Relaxed structures: Si/Si0.71875Ge0.28125 on Ge(001)

Each layer is strained to the substrate's lattice, and an alloy is one quasirandom cell.

A superlattice of the two layers (Ge11Si85), relaxed in r2SCAN:
96
Lattice="7.9903 0 0 0 7.9903 0 0 0 31.8807" pbc="T T T"
Si 0.001 0.005 0.643
Si 3.993 0.006 0.645
Si 3.992 3.988 0.643
Si 0.003 3.99 0.651
Si 1.997 0.007 1.965
Si 5.993 0.001 1.96
Si 1.999 3.988 1.968
Si 5.991 3.994 1.961
Si 1.997 1.997 3.29
Si 5.992 1.997 3.281
Si 1.998 5.993 3.278
Si 5.992 5.993 3.278
Si 3.997 1.997 4.602
Si 7.988 1.997 4.602
Si 0 5.993 4.597
Si 3.995 5.993 4.597
Si -0.001 3.996 5.917
Si 3.996 3.996 5.917
Si -0.001 7.989 5.917
Si 3.996 7.989 5.917
Si 1.998 0 7.234
Si 1.998 3.995 7.235
Si 5.992 3.996 7.236
Si 5.992 7.989 7.235
Si 1.998 1.997 8.553
Si 5.992 1.997 8.553
Si 1.998 5.993 8.553
Si 5.992 5.993 8.553
Si 0 1.996 9.87
Si 3.995 1.998 9.873
Si -0.001 5.994 9.868
Si 3.996 5.993 9.872
Si -0.001 3.996 11.181
Si 3.996 3.996 11.192
Si 0 7.989 11.19
Si 3.995 7.989 11.191
Si 5.993 -0.001 12.509
Si 1.992 3.998 12.502
Si 5.998 3.996 12.505
Si 1.998 7.988 12.508
Si 1.994 2.001 13.816
Si 5.997 1.999 13.824
Si 1.994 5.99 13.829
Si 5.997 5.991 13.827
Si 0.004 1.996 15.145
Si 3.991 2.021 15.124
Si 3.997 5.97 15.135
Si 7.989 5.995 15.157
Si 0.005 0.006 16.478
Ge 3.991 0.005 16.478
Si 0.001 3.989 16.463
Si 3.995 3.99 16.463
Si 1.971 0.002 17.832
Si 6.019 0.027 17.808
Si 1.996 3.993 17.781
Si 5.995 3.968 17.777
Si 1.993 2.016 19.125
Si 5.998 2.005 19.135
Si 1.991 5.974 19.121
Ge 5.999 5.986 19.132
Si 3.989 2.025 20.444
Si 0.007 2.029 20.453
Si 0.032 5.962 20.472
Si 3.964 5.965 20.454
Ge 0.041 0.004 21.801
Si 4.008 3.998 21.788
Si 7.978 3.993 21.799
Ge 3.954 7.987 21.789
Si 5.992 4.001 23.112
Ge 1.999 3.996 23.163
Si 2.004 7.989 23.214
Ge 5.988 7.984 23.162
Si 2.021 1.985 24.518
Ge 5.968 2.038 24.515
Si 1.996 6.005 24.543
Ge 5.996 5.952 24.541
Ge 0.032 2.004 25.889
Si 3.964 2.03 25.867
Si 0.027 5.986 25.896
Si 3.968 5.962 25.874
Ge 3.988 0.004 27.206
Si 0.018 4.018 27.238
Si 3.975 3.993 27.216
Si 0.006 7.968 27.229
Si 6.014 0.02 28.542
Si 5.989 3.975 28.517
Si 2 3.999 28.568
Si 1.975 7.986 28.573
Si 1.992 1.998 29.88
Si 5.997 2.002 29.865
Si 1.998 5.992 29.892
Ge 5.991 5.988 29.878
Si 3.997 1.996 31.191
Si 7.988 2.002 31.2
Si 0.023 5.988 31.225
Si 3.971 5.994 31.226
